Relaxed structures from a DFT study of an O vacancy holding one H in amorphous In-Ga-Zn oxide (In:Ga:Zn = 2:1:2)

They can include metastable forms and reference structures, such as a clean host or a free molecule. Learned potentials proposed many of the starting structures, and made any amorphous part.

A periodic cell (Ga14HIn28O90Zn28, charge +1), relaxed in r2SCAN:
161
Lattice="12.7228 0 0 0 12.7228 0 0 0 12.7228" pbc="T T T"
O 6.2 3.933 0.185
O 4.95 9.046 0.162
Zn 0.978 6.676 0.349
Ga 4.631 10.941 0.276
O 5.268 0.788 0.449
Zn 8.872 1.011 0.387
Ga 1.782 12.476 0.352
O 12.56 2.561 0.55
O 3.43 3.669 0.593
In 8.589 7.066 0.598
O 7.737 9.123 0.599
O 2.862 11.006 0.632
Ga 1.698 2.727 0.727
Zn 1.38 9.543 0.71
O 7.978 12.008 0.836
O 9.222 5.106 1.119
O 12.449 8.109 1.124
Ga 11.32 12.256 1.062
O 10.514 10.536 1.242
O 2.277 1.125 1.447
In 5.162 2.696 1.419
Ga 8.678 10.484 1.449
O 0.348 11.887 1.393
O 6.54 6.731 1.569
O 7.673 1.988 1.774
O 2.321 6.716 1.758
O 10.345 0.841 1.935
In 6.496 0.097 2.036
Zn 3.103 5.008 2.011
In 5.912 8.753 2.031
O 5.337 10.978 2.033
Zn 11.584 2.411 2.177
O 1.569 3.826 2.357
O 9.639 7.598 2.402
Ga 11.495 7.843 2.654
O 1.772 9.513 2.719
Zn 1.131 0.181 2.932
Zn 3.507 10.705 2.957
H 5.011 2.142 3.07
In 9.833 5.352 3.057
Ga 2.602 7.897 3.09
O 8.649 10.362 3.299
O 4.386 5.067 3.432
O 11.743 6.183 3.402
O 4.246 8.716 3.438
In 8.776 1.917 3.544
O 10.454 3.366 3.541
In 6.276 5.953 3.552
O 0.134 1.76 3.672
O 6.845 8.093 3.834
Zn 10.536 10.864 3.845
O 11.642 9.149 3.935
O 7.106 0.387 4.011
Ga 1.342 3.143 3.988
Zn 8.741 8.399 3.98
O 12.165 11.866 3.965
O 2.567 12.037 3.961
Zn 0.665 10.36 4.075
O 8.086 5.247 4.191
O 2.124 7.088 4.727
Zn 0.263 6.187 4.849
In 7.787 11.407 5.036
O 9.795 0.955 5.081
Zn 3.506 5.61 5.082
In 11.815 0.772 5.216
O 0.464 4.302 5.187
O 5.851 10.637 5.23
Zn 2.965 0.678 5.286
O 2.428 2.488 5.314
Zn 11.33 3.682 5.318
In 5.513 8.554 5.405
Zn 6.261 1.553 5.491
O 7.741 2.717 5.474
O 5.331 6.398 5.525
O 9.506 7.686 5.565
O 9.668 10.646 5.67
Zn 8.357 4.532 5.985
In 11.197 8.83 6.006
O 0.658 9.939 6.013
O 4.797 0.737 6.288
O 12.598 7.277 6.431
O 10.183 4.533 6.547
In 1.853 8.319 6.488
In 4.377 11.27 6.532
Zn 8.876 1.623 6.682
O 3.831 9.099 6.715
O 12.196 2.339 6.876
O 2.887 5.093 6.882
O 2.612 12.228 6.878
O 7.919 12.545 6.882
In 1.427 3.434 7.017
Zn 8.323 7.352 6.966
O 11.723 12.437 6.982
O 6.706 8.487 7.237
In 5.583 5.317 7.27
In 0.824 11.492 7.489
O 5.532 3.317 7.618
O 7.652 5.581 7.628
In 9.904 11.457 7.604
O 10.88 9.615 7.894
In 4.314 1.624 8.23
Zn 12.668 6.644 8.244
O 9.783 2.052 8.33
Ga 11.691 1.164 8.446
In 10.871 3.918 8.39
O 0.148 4.73 8.384
O 5.377 10.969 8.367
Ga 6.9 12.069 8.374
Ga 2.901 5.979 8.532
O 1.801 7.492 8.46
O 2.411 2.418 8.574
O 4.638 6.559 8.601
In 4.971 8.633 8.634
O 9.073 7.728 8.924
Zn 7.736 9.184 8.887
O 0.599 0.394 8.989
O 6.291 0.94 8.997
O 8.267 11.012 9.046
Zn 6.512 3.074 9.248
O 0.63 10.353 9.154
O 10.69 12.467 9.349
Ga 10.552 8.765 9.456
In 8.307 5.869 9.715
O 3.661 0.296 9.845
O 11.889 2.589 9.927
O 10.336 5.274 9.911
O 12.018 7.637 9.856
O 2.478 5.044 9.994
Zn 4.041 11.162 9.965
Ga 1.988 1.175 10.061
O 7.987 3.751 10.141
O 6.462 8.52 10.129
O 3.527 9.302 10.066
Zn 9.001 1.988 10.162
In 1.375 8.824 10.242
In 0.703 4.043 10.382
O 5.021 2.647 10.458
In 12.39 11.681 10.54
Zn 9.323 11.843 10.704
O 10.287 10.05 10.772
O 8.032 0.549 11.101
In 5.848 0.741 11.146
Ga 11.306 6.302 11.075
In 3.839 4.104 11.284
O 1.312 0.016 11.385
O 1.958 2.676 11.378
O 5.502 11.31 11.422
O 7.693 6.028 11.69
O 4.385 6.082 11.701
Zn 3.848 7.885 11.731
Zn 6.564 9.473 11.71
Zn 11.498 1.955 11.799
O 0.036 5.491 11.808
O 0.261 10.066 11.831
O 9.626 2.5 12.029
O 10.233 7.442 12.013
O 11.057 12.68 11.991
O 1.959 8.055 12.069
In 8.213 3.952 12.436
In 11.223 9.218 12.484
Zn 5.924 5.868 12.675

A periodic cell (Ga14HIn28O90Zn28, charge +1), relaxed in HSE06:
161
Lattice="12.7228 0 0 0 12.7228 0 0 0 12.7228" pbc="T T T"
O 6.268 3.945 0.246
O 4.943 9.038 0.17
Zn 0.962 6.694 0.346
Ga 4.621 10.924 0.289
Ga 1.781 12.473 0.34
Zn 8.881 1.017 0.421
O 5.305 0.804 0.463
O 12.568 2.582 0.553
O 3.438 3.663 0.593
In 8.589 7.079 0.588
O 7.73 9.125 0.608
O 2.856 11.005 0.624
Ga 1.702 2.727 0.734
Zn 1.359 9.556 0.709
O 7.977 12.004 0.85
Ga 11.325 12.236 1.033
O 9.242 5.132 1.096
O 12.432 8.125 1.122
O 10.503 10.529 1.206
O 2.267 1.118 1.431
In 5.176 2.7 1.403
O 0.35 11.877 1.376
Ga 8.677 10.482 1.455
O 6.545 6.743 1.569
O 7.694 1.962 1.819
O 2.313 6.711 1.756
O 10.37 0.817 1.911
In 6.507 0.093 2.043
Zn 3.108 5.005 2.02
In 5.905 8.747 2.035
O 5.335 10.976 2.033
Zn 11.577 2.392 2.175
O 1.595 3.807 2.372
O 9.63 7.601 2.394
Ga 11.479 7.853 2.649
O 1.767 9.505 2.725
Zn 1.125 0.176 2.917
In 9.834 5.351 3.03
Zn 3.5 10.702 2.962
H 5.024 2.177 3.06
Ga 2.602 7.894 3.084
O 8.649 10.362 3.302
O 4.401 5.097 3.432
O 11.723 6.199 3.404
O 4.243 8.712 3.429
O 10.438 3.377 3.523
In 6.284 5.96 3.547
In 8.759 1.942 3.581
O 0.126 1.752 3.676
O 6.827 8.093 3.84
O 11.622 9.145 3.944
Zn 10.528 10.865 3.868
O 2.564 12.047 3.946
O 7.102 0.363 4.018
Ga 1.334 3.128 3.994
Zn 8.73 8.391 3.973
O 12.165 11.861 3.968
Zn 0.657 10.351 4.085
O 8.093 5.256 4.171
O 2.127 7.093 4.724
Zn 0.267 6.175 4.838
In 7.765 11.393 5.045
O 9.825 1.018 5.088
Zn 3.52 5.622 5.091
In 11.825 0.758 5.216
O 0.453 4.29 5.179
Zn 2.966 0.663 5.297
O 2.406 2.469 5.322
Zn 11.321 3.667 5.307
O 5.843 10.623 5.252
In 5.506 8.546 5.413
Zn 6.272 1.503 5.493
O 7.726 2.716 5.482
O 5.348 6.388 5.538
O 9.487 7.714 5.579
O 9.64 10.682 5.677
Zn 8.364 4.539 5.969
In 11.202 8.801 6.002
O 0.662 9.918 6.021
O 4.789 0.732 6.315
O 12.6 7.268 6.422
In 1.855 8.308 6.483
O 10.18 4.497 6.554
In 4.383 11.257 6.555
Zn 8.883 1.634 6.692
O 3.831 9.086 6.717
O 12.207 2.326 6.881
O 2.859 5.093 6.874
O 2.604 12.174 6.851
O 7.88 12.583 6.858
In 1.425 3.426 7.014
Zn 8.312 7.371 6.985
O 11.738 12.427 6.972
O 6.681 8.485 7.246
In 5.602 5.333 7.287
In 0.823 11.477 7.488
O 7.658 5.585 7.632
In 9.922 11.45 7.599
O 5.503 3.356 7.686
O 10.867 9.599 7.87
In 4.324 1.632 8.234
Zn 12.674 6.637 8.237
O 9.8 2.049 8.345
Ga 11.702 1.16 8.443
In 10.888 3.904 8.386
O 0.151 4.721 8.384
O 5.393 10.982 8.368
Ga 6.903 12.098 8.364
Ga 2.893 5.968 8.521
O 1.801 7.489 8.452
O 2.42 2.414 8.558
O 4.622 6.56 8.591
In 4.955 8.625 8.639
O 9.053 7.739 8.934
Zn 7.715 9.204 8.89
O 0.607 0.389 8.983
O 6.286 0.95 9.025
O 8.276 11.031 9.002
O 0.618 10.351 9.149
Zn 6.484 3.087 9.309
O 10.711 12.449 9.329
Ga 10.546 8.765 9.44
In 8.329 5.865 9.706
O 3.656 0.305 9.814
O 12.006 7.639 9.839
O 11.901 2.592 9.928
O 10.347 5.278 9.886
Ga 1.995 1.18 10.047
O 2.477 5.035 9.984
O 3.517 9.315 10.047
Zn 4.067 11.174 9.961
O 7.995 3.763 10.149
O 6.437 8.56 10.127
Zn 9.003 1.995 10.175
In 1.385 8.837 10.23
In 0.701 4.048 10.381
O 5.037 2.644 10.543
In 12.412 11.691 10.53
Zn 9.343 11.846 10.686
O 10.261 10.03 10.76
O 8.044 0.542 11.102
Ga 11.306 6.309 11.057
In 5.876 0.737 11.17
In 3.81 4.099 11.286
O 1.329 0.014 11.372
O 1.953 2.683 11.369
O 5.485 11.325 11.445
O 7.709 6.043 11.673
O 4.391 6.059 11.71
Zn 6.551 9.479 11.724
Zn 11.503 1.961 11.808
O 0.033 5.5 11.787
Zn 3.833 7.857 11.758
O 0.246 10.065 11.813
O 9.623 2.502 12.043
O 10.243 7.439 12.015
O 11.082 12.677 11.966
O 1.946 8.062 12.052
In 8.244 3.98 12.42
In 11.217 9.217 12.46
Zn 5.943 5.851 12.672

A periodic cell (Ga14HIn28O90Zn28, charge -1), relaxed in r2SCAN:
161
Lattice="12.7228 0 0 0 12.7228 0 0 0 12.7228" pbc="T T T"
O 6.251 3.933 0.011
O 4.936 9.081 0.158
O 2.811 11.063 0.218
Ga 4.602 10.979 0.267
Ga 1.725 12.531 0.283
O 5.292 0.882 0.433
Zn 0.999 6.705 0.377
Zn 8.863 1.079 0.482
O 12.573 2.582 0.594
O 3.468 3.664 0.593
In 8.592 7.116 0.597
O 7.735 9.189 0.584
Ga 1.73 2.753 0.732
Zn 1.431 9.609 0.673
O 7.915 12.098 0.907
O 9.242 5.152 1.103
Ga 11.32 12.252 1.067
O 12.479 8.135 1.158
O 10.485 10.552 1.239
O 2.268 1.123 1.42
O 0.357 11.884 1.387
In 5.304 2.839 1.456
O 6.564 6.766 1.525
Ga 8.643 10.568 1.466
O 7.662 2.142 1.827
O 2.411 6.754 1.759
O 10.358 0.831 1.942
Zn 3.188 5.061 1.98
In 5.918 8.789 2.002
O 5.267 11.03 2.019
In 6.396 0.192 2.107
Zn 11.56 2.39 2.201
O 1.623 3.901 2.343
O 9.647 7.605 2.406
Ga 11.495 7.836 2.665
O 1.839 9.633 2.657
Zn 1.194 0.166 2.926
H 5.009 1.742 2.903
O 4.838 4.569 2.921
In 9.861 5.333 3.049
Ga 2.584 7.966 3.1
Zn 3.618 10.724 3.158
O 8.665 10.384 3.307
O 11.756 6.174 3.401
O 4.248 8.768 3.427
In 6.359 5.962 3.51
O 10.465 3.353 3.579
O 0.191 1.756 3.68
In 8.668 1.977 3.674
O 6.865 8.16 3.775
O 11.621 9.147 3.945
Zn 10.524 10.894 3.877
O 7.233 0.372 3.965
Ga 1.286 3.221 3.953
Zn 8.753 8.445 3.974
Zn 0.629 10.295 4.049
O 12.186 11.86 3.959
O 2.684 12.159 3.958
O 8.141 5.214 4.195
Zn 4.403 3.6 4.587
O 1.918 7.306 4.659
Zn 0.305 6.21 4.847
O 9.82 0.986 5.118
O 2.631 2.659 5.115
In 7.755 11.448 5.053
In 11.829 0.773 5.204
O 0.439 4.306 5.211
O 5.798 10.666 5.19
Zn 3.102 0.772 5.306
O 5.332 6.45 5.286
Zn 11.292 3.682 5.386
In 5.474 8.556 5.356
O 7.805 2.747 5.622
O 9.459 7.693 5.573
O 9.649 10.633 5.68
Zn 5.961 2.318 5.912
In 11.166 8.808 6.026
O 0.644 9.94 6.003
Zn 8.333 4.598 6.064
O 4.834 0.789 6.425
O 12.553 7.264 6.466
In 1.853 8.308 6.484
O 10.183 4.572 6.625
In 4.385 11.317 6.563
Zn 8.86 1.566 6.733
O 3.816 9.139 6.716
O 2.587 12.278 6.82
O 12.253 2.337 6.854
In 5.189 5.202 6.928
Zn 8.191 7.32 6.901
In 1.434 3.511 7.047
O 11.697 12.435 6.972
O 7.971 12.485 6.962
O 2.894 5.037 7.058
O 6.692 8.576 7.198
In 0.822 11.497 7.452
O 7.466 5.604 7.585
In 9.886 11.442 7.618
O 5.503 3.271 7.708
O 10.904 9.625 7.916
Zn 12.661 6.654 8.265
Ga 11.683 1.166 8.419
In 4.282 1.581 8.396
O 9.83 2.045 8.351
O 0.126 4.743 8.442
O 5.36 10.968 8.399
Ga 6.899 12.044 8.427
In 10.855 3.939 8.465
O 4.658 6.53 8.488
O 1.791 7.508 8.481
O 2.362 2.43 8.606
Ga 2.905 5.997 8.628
In 4.967 8.596 8.597
O 0.575 0.379 8.944
O 9.063 7.732 8.894
Zn 7.721 9.172 8.867
O 6.292 0.897 9.086
O 8.257 10.988 9.127
O 0.692 10.382 9.15
Zn 6.496 3.138 9.307
O 10.673 12.466 9.347
Ga 10.532 8.754 9.46
In 8.227 5.881 9.623
O 3.515 0.24 9.904
O 12.005 7.641 9.877
O 11.908 2.591 9.957
O 10.283 5.302 9.955
Zn 4.044 11.14 10.012
Ga 1.888 1.202 10.063
O 8.037 3.743 10.113
O 2.442 5.145 10.135
O 6.449 8.503 10.121
O 3.549 9.265 10.068
Zn 9.057 1.976 10.195
In 1.386 8.829 10.24
O 4.969 2.619 10.428
In 0.689 4.079 10.44
In 12.344 11.658 10.503
Zn 9.337 11.842 10.748
O 10.324 10.053 10.772
Ga 11.277 6.321 11.101
O 8.088 0.57 11.151
In 5.94 0.757 11.212
In 3.852 4.108 11.305
O 1.015 0.245 11.428
O 1.964 2.718 11.399
O 5.538 11.324 11.43
O 7.746 6.07 11.644
O 4.422 6.102 11.691
Zn 3.86 7.897 11.718
Zn 6.55 9.506 11.681
Zn 11.56 1.891 11.829
O 0.265 10.081 11.812
O -0.001 5.521 11.864
O 10.244 7.487 12.046
O 11.001 12.642 11.998
O 9.681 2.51 12.059
O 1.965 8.067 12.077
In 8.291 4.003 12.383
In 11.243 9.243 12.511
Zn 5.987 5.88 12.619

A periodic cell (Ga14HIn28O90Zn28, charge -1), relaxed in HSE06:
161
Lattice="12.7228 0 0 0 12.7228 0 0 0 12.7228" pbc="T T T"
O 6.3 3.934 0.054
O 4.932 9.073 0.169
O 2.812 11.059 0.239
Ga 4.597 10.961 0.282
Ga 1.728 12.525 0.273
Zn 0.982 6.725 0.37
O 5.334 0.907 0.453
Zn 8.883 1.087 0.514
O 12.578 2.597 0.597
O 3.469 3.659 0.587
In 8.592 7.121 0.589
O 7.73 9.188 0.59
Ga 1.729 2.751 0.734
Zn 1.414 9.619 0.675
O 7.926 12.091 0.906
Ga 11.333 12.231 1.035
O 9.25 5.17 1.091
O 12.461 8.146 1.157
O 10.481 10.543 1.201
O 2.261 1.119 1.401
O 0.364 11.876 1.374
In 5.305 2.852 1.456
O 6.572 6.776 1.527
Ga 8.648 10.563 1.466
O 2.394 6.756 1.763
O 10.39 0.804 1.915
O 7.685 2.121 1.867
Zn 3.179 5.062 1.972
In 5.915 8.784 2.005
O 5.275 11.033 2.018
In 6.428 0.193 2.103
Zn 11.552 2.374 2.202
O 1.642 3.878 2.356
O 9.636 7.608 2.397
Ga 11.476 7.841 2.66
O 1.831 9.626 2.668
Zn 1.197 0.167 2.915
H 5.022 1.803 2.924
O 4.839 4.608 2.908
In 9.855 5.329 3.032
Ga 2.581 7.967 3.1
Zn 3.612 10.727 3.151
O 8.665 10.387 3.302
O 11.732 6.186 3.403
O 4.245 8.768 3.421
In 6.362 5.972 3.512
O 10.448 3.362 3.562
O 0.182 1.749 3.685
In 8.639 1.998 3.717
O 6.849 8.169 3.776
Zn 10.517 10.892 3.892
O 2.694 12.177 3.939
O 7.238 0.356 3.966
Ga 1.282 3.206 3.961
Zn 8.741 8.443 3.966
O 11.601 9.139 3.954
O 12.184 11.854 3.961
Zn 0.615 10.283 4.06
O 8.145 5.227 4.184
Zn 4.403 3.607 4.559
O 1.917 7.31 4.661
Zn 0.303 6.203 4.839
O 9.846 1.049 5.125
O 2.608 2.643 5.128
In 7.739 11.447 5.062
In 11.835 0.757 5.201
O 0.432 4.298 5.204
O 5.798 10.66 5.22
Zn 3.109 0.762 5.319
O 5.36 6.457 5.298
Zn 11.286 3.665 5.371
In 5.469 8.556 5.362
O 7.795 2.748 5.641
O 9.434 7.72 5.586
O 9.623 10.663 5.678
Zn 5.937 2.348 5.949
In 11.159 8.782 6.023
O 0.644 9.924 6.013
Zn 8.338 4.604 6.062
O 4.823 0.784 6.465
O 12.55 7.262 6.459
In 1.853 8.305 6.478
O 10.188 4.543 6.627
In 4.393 11.312 6.588
Zn 8.87 1.575 6.745
O 3.815 9.129 6.718
O 2.578 12.218 6.787
O 12.267 2.323 6.854
In 5.161 5.187 6.912
Zn 8.173 7.333 6.921
In 1.438 3.496 7.038
O 11.707 12.426 6.961
O 7.976 12.499 6.965
O 2.88 5.028 7.055
O 6.668 8.578 7.209
In 0.818 11.485 7.451
O 7.483 5.604 7.598
In 9.889 11.439 7.61
O 5.492 3.287 7.752
O 10.878 9.613 7.89
Zn 12.665 6.65 8.257
Ga 11.691 1.159 8.411
In 4.294 1.588 8.421
O 9.851 2.046 8.364
O 0.136 4.737 8.439
O 5.378 10.98 8.401
Ga 6.908 12.063 8.429
In 10.879 3.928 8.453
O 4.643 6.522 8.466
O 1.791 7.507 8.471
O 2.368 2.42 8.592
Ga 2.895 5.99 8.617
In 4.954 8.578 8.595
O 0.577 0.372 8.937
O 9.044 7.742 8.911
Zn 7.697 9.182 8.879
O 6.293 0.898 9.119
O 0.671 10.374 9.143
O 8.262 10.995 9.11
O 10.69 12.449 9.326
Zn 6.478 3.15 9.354
Ga 10.525 8.757 9.444
In 8.25 5.87 9.613
O 3.506 0.236 9.874
O 10.295 5.299 9.927
O 11.991 7.642 9.859
Ga 1.891 1.2 10.048
O 11.922 2.597 9.956
Zn 4.077 11.145 10.008
O 8.039 3.749 10.125
O 2.446 5.133 10.122
O 6.415 8.533 10.124
O 3.543 9.268 10.052
Zn 9.063 1.989 10.207
In 1.395 8.842 10.228
In 0.691 4.082 10.434
O 4.971 2.615 10.477
In 12.357 11.664 10.494
Zn 9.355 11.845 10.731
O 10.313 10.037 10.762
Ga 11.274 6.325 11.079
O 8.103 0.57 11.152
In 5.973 0.755 11.24
In 3.828 4.103 11.305
O 1.042 0.226 11.411
O 1.953 2.722 11.39
O 5.527 11.34 11.456
O 7.759 6.077 11.629
O 4.423 6.081 11.705
Zn 3.852 7.879 11.728
Zn 6.54 9.511 11.695
Zn 11.563 1.906 11.834
O 12.72 5.529 11.838
O 0.254 10.078 11.798
O 10.253 7.477 12.05
O 11.028 12.643 11.973
O 9.679 2.52 12.072
O 1.955 8.073 12.057
In 8.314 4.025 12.374
In 11.24 9.236 12.487
Zn 6.002 5.866 12.619

A periodic cell (Ga14HIn28O90Zn28, charge +1), relaxed in r2SCAN:
161
Lattice="12.7228 0 0 0 12.7228 0 0 0 12.7228" pbc="T T T"
Zn 5.9 5.781 0.005
O 5.994 3.788 0.128
O 4.956 9.154 0.168
O 5.144 0.553 0.31
Zn 1.003 6.714 0.334
Ga 4.733 11.167 0.261
Ga 1.833 12.492 0.328
Zn 8.941 0.945 0.354
O 12.496 2.59 0.536
O 3.286 3.728 0.508
In 8.569 7.03 0.626
O 7.743 9.104 0.607
Ga 1.614 2.751 0.66
Zn 1.406 9.596 0.69
O 2.941 11.056 0.675
O 7.938 12.043 0.875
Ga 11.356 12.245 1.047
O 12.462 8.111 1.125
O 10.499 10.549 1.218
O 9.081 5.071 1.26
O 2.277 1.182 1.4
In 4.842 2.505 1.442
Ga 8.653 10.505 1.436
O 0.391 11.891 1.361
O 6.436 6.715 1.615
O 7.806 2.073 1.689
O 2.359 6.76 1.773
O 10.382 0.815 1.939
Zn 3 5.022 1.926
In 6.468 0.246 2.029
In 5.896 8.813 2.019
O 5.385 11.032 2.06
Zn 11.575 2.411 2.19
O 1.519 3.836 2.347
O 9.642 7.584 2.419
Ga 11.502 7.837 2.648
O 1.795 9.555 2.702
Zn 3.507 10.801 2.839
Zn 1.133 0.197 2.907
In 9.841 5.365 3.135
Ga 2.611 7.954 3.103
O 8.672 10.373 3.286
O 11.76 6.184 3.405
In 8.807 1.932 3.533
O 4.311 4.923 3.499
O 4.274 8.69 3.458
O 10.475 3.372 3.575
H 4.468 3.962 3.595
In 6.353 6.024 3.585
O 0.141 1.759 3.669
O 6.874 8.135 3.828
Zn 10.559 10.864 3.812
O 11.663 9.145 3.925
O 12.188 11.864 3.933
O 2.575 12.076 3.927
O 7.149 0.453 3.995
Ga 1.32 3.16 3.982
Zn 8.771 8.437 3.996
Zn 0.689 10.369 4.076
O 8.092 5.25 4.274
O 2.109 7.117 4.726
Zn 0.236 6.195 4.879
In 7.814 11.439 4.99
O 9.813 0.932 5.061
Zn 2.981 0.713 5.248
In 11.83 0.747 5.207
O 0.462 4.312 5.197
Zn 3.424 5.703 5.187
O 5.884 10.663 5.242
O 2.473 2.54 5.272
Zn 11.336 3.647 5.365
In 5.527 8.589 5.394
Zn 6.3 1.562 5.539
O 7.786 2.713 5.493
O 5.29 6.39 5.456
O 9.522 7.674 5.568
O 9.694 10.633 5.644
In 11.205 8.839 5.998
O 0.653 9.949 6.012
Zn 8.376 4.503 6.058
O 4.799 0.745 6.262
O 12.606 7.288 6.453
In 1.843 8.34 6.522
In 4.367 11.284 6.503
O 10.213 4.555 6.58
Zn 8.915 1.592 6.676
O 3.829 9.1 6.699
O 12.203 2.318 6.848
O 2.597 12.244 6.826
O 2.847 5.091 6.917
O 7.941 12.529 6.853
In 1.415 3.424 7.01
Zn 8.368 7.322 6.994
O 11.72 12.423 6.978
In 5.615 5.342 7.247
O 6.704 8.431 7.222
O 5.533 3.322 7.511
In 0.832 11.503 7.494
In 9.908 11.426 7.587
O 7.661 5.568 7.653
O 10.852 9.575 7.898
In 4.307 1.644 8.202
O 9.799 2.034 8.33
Zn 12.661 6.638 8.264
O 5.376 10.944 8.325
Ga 6.899 12.034 8.324
Ga 11.668 1.152 8.445
In 10.863 3.921 8.428
O 0.151 4.724 8.395
O 2.391 2.395 8.541
O 1.797 7.482 8.484
Ga 2.901 5.975 8.563
O 4.635 6.557 8.563
In 4.98 8.63 8.624
O 6.316 0.929 8.915
Zn 7.734 9.14 8.896
O 0.58 0.388 8.994
O 9.062 7.678 8.96
O 8.258 10.972 9.005
Zn 6.528 3.065 9.136
O 0.62 10.334 9.137
O 10.688 12.426 9.34
Ga 10.537 8.734 9.466
O 3.674 0.276 9.781
In 8.289 5.821 9.805
O 11.88 2.589 9.916
O 10.333 5.262 9.945
O 12.012 7.625 9.881
Zn 4.043 11.144 9.945
Ga 1.996 1.143 10.04
O 2.523 5.004 10.008
O 3.527 9.291 10.043
O 7.942 3.726 10.108
O 6.462 8.461 10.13
Zn 8.971 2.022 10.174
O 4.995 2.626 10.325
In 1.383 8.827 10.25
In 0.732 4.025 10.373
In 12.392 11.671 10.538
Zn 9.298 11.808 10.654
O 10.247 10.014 10.782
In 5.857 0.72 11.039
O 8.04 0.526 11.069
Ga 11.318 6.277 11.1
O 1.906 2.595 11.344
In 3.947 4.118 11.27
O 5.558 11.271 11.313
O 1.404 12.619 11.338
O 4.401 6.121 11.71
Zn 6.536 9.466 11.694
Zn 11.453 1.982 11.775
O 0.078 5.492 11.807
O 7.669 5.926 11.786
Zn 3.897 7.941 11.762
O 0.238 10.048 11.827
O 9.586 2.517 12.033
O 11.079 12.697 11.984
O 10.235 7.39 12.063
O 1.994 8.094 12.087
In 11.204 9.194 12.489
In 8.073 3.785 12.695

A periodic cell (Ga14HIn28O90Zn28, charge +1), relaxed in HSE06:
161
Lattice="12.7228 0 0 0 12.7228 0 0 0 12.7228" pbc="T T T"
O 6.099 3.813 0.142
O 4.944 9.157 0.182
Zn 0.981 6.72 0.326
Ga 4.734 11.178 0.276
Ga 1.789 12.483 0.312
O 5.176 0.538 0.358
Zn 8.912 0.978 0.419
O 12.515 2.612 0.536
O 3.331 3.693 0.533
In 8.574 7.061 0.6
O 7.728 9.105 0.614
Ga 1.638 2.741 0.683
Zn 1.392 9.586 0.694
O 2.931 11.074 0.652
O 7.916 12.024 0.888
Ga 11.343 12.216 1.001
O 12.465 8.145 1.129
O 9.122 5.103 1.171
O 10.48 10.532 1.168
O 0.369 11.842 1.346
O 2.216 1.146 1.405
Ga 8.65 10.496 1.441
In 4.988 2.569 1.47
O 6.471 6.72 1.606
O 7.778 2.013 1.776
O 2.308 6.73 1.78
O 10.401 0.786 1.895
Zn 3.011 5.011 1.93
In 5.875 8.789 2.028
In 6.476 0.206 2.07
O 5.331 11.011 2.093
Zn 11.545 2.398 2.168
O 1.551 3.809 2.363
O 9.648 7.589 2.394
Ga 11.499 7.851 2.643
O 1.869 9.554 2.725
Zn 3.421 10.933 2.749
Zn 1.061 0.22 2.885
In 9.837 5.364 3.059
Ga 2.626 7.918 3.101
O 8.684 10.382 3.288
O 11.736 6.198 3.399
O 10.438 3.389 3.536
O 4.333 4.945 3.497
O 4.346 8.415 3.469
In 8.753 1.978 3.594
H 4.499 3.99 3.59
In 6.352 6.052 3.579
O 0.093 1.778 3.681
O 6.896 8.143 3.836
Zn 10.558 10.868 3.832
O 11.666 9.154 3.924
O 12.183 11.872 3.948
O 2.494 12.101 3.925
O 7.131 0.408 4.037
Ga 1.304 3.147 3.991
Zn 8.788 8.43 3.98
Zn 0.718 10.393 4.088
O 8.101 5.253 4.217
O 2.101 7.107 4.733
Zn 0.233 6.185 4.865
In 7.788 11.401 5.013
O 9.828 1.03 5.085
In 11.82 0.748 5.215
O 0.444 4.301 5.194
Zn 3.451 5.723 5.197
Zn 2.956 0.69 5.287
O 2.429 2.512 5.289
Zn 11.318 3.643 5.327
O 5.867 10.63 5.254
In 5.525 8.556 5.394
Zn 6.281 1.511 5.529
O 7.736 2.723 5.508
O 5.334 6.35 5.484
O 9.526 7.709 5.578
O 9.67 10.671 5.651
Zn 8.383 4.527 6.012
In 11.225 8.83 5.989
O 0.659 9.927 6.014
O 4.778 0.736 6.307
O 12.607 7.283 6.444
In 1.846 8.326 6.515
In 4.382 11.262 6.531
O 10.204 4.514 6.573
Zn 8.891 1.616 6.699
O 3.833 9.076 6.699
O 2.592 12.162 6.802
O 12.205 2.315 6.868
O 2.83 5.088 6.91
O 7.914 12.55 6.851
In 1.412 3.419 7.01
Zn 8.362 7.356 6.996
O 11.73 12.417 6.966
O 6.688 8.434 7.226
In 5.64 5.34 7.278
In 0.823 11.486 7.488
O 5.521 3.351 7.621
In 9.915 11.432 7.584
O 7.678 5.579 7.651
O 10.854 9.584 7.869
In 4.325 1.65 8.237
O 9.799 2.045 8.349
Zn 12.673 6.632 8.252
O 5.397 10.951 8.331
Ga 6.906 12.059 8.339
Ga 11.683 1.154 8.441
In 10.886 3.907 8.407
O 0.156 4.718 8.398
O 2.403 2.391 8.529
O 1.804 7.478 8.473
Ga 2.899 5.96 8.551
O 4.627 6.55 8.559
In 4.967 8.615 8.622
Zn 7.715 9.166 8.899
O 0.589 0.379 8.976
O 6.314 0.933 8.971
O 9.057 7.709 8.954
O 8.272 10.993 8.992
O 0.62 10.328 9.13
Zn 6.505 3.075 9.245
O 10.702 12.427 9.316
Ga 10.548 8.75 9.439
O 3.654 0.276 9.763
In 8.318 5.842 9.763
O 11.893 2.589 9.917
O 10.341 5.267 9.906
O 12.006 7.629 9.854
Zn 4.069 11.15 9.938
Ga 1.995 1.152 10.027
O 2.517 4.997 9.999
O 3.524 9.295 10.027
O 6.438 8.498 10.123
Zn 8.991 2.011 10.187
O 7.964 3.749 10.158
In 1.399 8.834 10.237
O 4.997 2.607 10.421
In 0.726 4.029 10.377
In 12.406 11.668 10.514
Zn 9.33 11.824 10.656
O 10.26 10.011 10.76
O 8.052 0.528 11.093
In 5.887 0.712 11.095
Ga 11.314 6.289 11.068
O 1.916 2.616 11.34
In 3.895 4.104 11.286
O 5.546 11.283 11.331
O 1.377 12.649 11.328
O 7.681 5.995 11.728
O 4.386 6.094 11.739
Zn 6.517 9.468 11.707
Zn 11.471 1.973 11.787
O 0.064 5.502 11.78
Zn 3.887 7.921 11.783
O 0.244 10.048 11.803
O 11.1 12.681 11.943
O 9.598 2.508 12.051
O 10.255 7.4 12.054
O 1.983 8.094 12.071
In 8.136 3.88 12.539
In 11.216 9.197 12.459
Zn 5.921 5.782 12.714
